Relaxed crystal structures

Li3La3W2O12 (Ia-3d), relaxed in HSE06:
{"group": "Ia-3d", "cell": {"a": 12.619}, "sites": [["La", "24c", 0.125, 0, 0.25], ["W", "16a", 0, 0, 0], ["Li", "24d", 0.375, 0, 0.25], ["O", "96h", -0.0285, 0.0493, 0.1411]]}

LiBaLaWO6 (Pc), relaxed in HSE06:
{"group": "Pn", "cell": {"a": 5.697, "b": 5.782, "c": 7.983, "beta": 90.17}, "sites": [["La", "2a", 0.997, 0.8009, 0.25], ["Ba", "2a", 0.0077, 0.7341, 0.7526], ["Li", "2a", -0.0013, 0.2475, 0.0055], ["W", "2a", 0.507, 0.7446, 0.0046], ["O", "2a", 0.0495, 0.2217, 0.2691], ["O", "2a", 0.917, 0.2619, 0.7366], ["O", "2a", 0.7276, 0.9984, 0.0355], ["O", "2a", 0.327, 0.4772, 0.9585], ["O", "2a", 0.2584, 0.9687, 0.9811], ["O", "2a", 0.7778, 0.5593, 0.0486]]}

KLaMgWO6 (Pc), relaxed in r2SCAN:
{"group": "Pn", "cell": {"a": 5.596, "b": 5.627, "c": 7.886, "beta": 90.09}, "sites": [["La", "2a", 0.997, 0.7809, 0.25], ["K", "2a", 0.0046, 0.7438, 0.7521], ["Mg", "2a", 0.0032, 0.2543, 0.0014], ["W", "2a", 0.5044, 0.7443, 0.0016], ["O", "2a", 0.0407, 0.2368, 0.2626], ["O", "2a", 0.931, 0.2561, 0.7422], ["O", "2a", 0.7385, 0.9962, 0.0285], ["O", "2a", 0.2955, 0.4803, 0.9685], ["O", "2a", 0.2579, 0.9823, 0.9812], ["O", "2a", 0.771, 0.5369, 0.0375]]}

NaBaLaWO6 (Pc), relaxed in HSE06:
{"group": "Pn", "cell": {"a": 5.78, "b": 5.988, "c": 8.201, "beta": 89.95}, "sites": [["La", "2a", 0.994, 0.8115, 0.248], ["Ba", "2a", 0.014, 0.7184, 0.7535], ["Na", "2a", 1.0062, 0.262, 0.0039], ["W", "2a", 0.5072, 0.7475, 0.0076], ["O", "2a", 0.0703, 0.2066, 0.2824], ["O", "2a", 0.8949, 0.2784, 0.7286], ["O", "2a", 0.7079, 0.9972, 0.0563], ["O", "2a", 0.3549, 0.4763, 0.9491], ["O", "2a", 0.2518, 0.9479, 0.9781], ["O", "2a", 0.7809, 0.5788, 0.0599]]}

LiBaLaWO6 (P31c), relaxed in HSE06:
{"group": "P31c", "cell": {"a": 5.693, "c": 9.957}, "sites": [["La", "2a", 0, 0, 0.01], ["Ba", "2b", "1/3", "2/3", 0.2396], ["W", "2b", "1/3", "2/3", 0.5867], ["Li", "2b", "1/3", "2/3", 0.8932], ["O", "6c", 0.5688, 0.5969, 0.4671], ["O", "6c", 0.2193, 0.3511, 0.687]]}
